Relaxed crystal structures

Na2ZrO3 (C2/c), relaxed in r2SCAN:
{"group": "C2/c", "cell": {"a": 5.616, "b": 9.74, "c": 11.057, "beta": 99.99}, "sites": [["Na", "8f", 0.2373, 0.079, -0.0003], ["Na", "4d", 0.25, 0.25, 0.5], ["Na", "4e", 0, 0.0849, 0.25], ["Zr", "4e", 0, 0.418, 0.25], ["Zr", "4e", 0, 0.7504, 0.25], ["O", "8f", 0.1495, 0.2702, 0.1446], ["O", "8f", 0.0943, 0.5848, 0.1444], ["O", "8f", 0.1481, 0.9002, 0.1428]]}

CaZrO3 (R3c), relaxed in r2SCAN:
{"group": "R3c", "cell": {"a": 5.653, "c": 14.36}, "sites": [["Ca", "6a", 0, 0, 0.277], ["Zr", "6a", 0, 0, 0.0023], ["O", "18b", 0.075, 0.348, 0.0713]]}
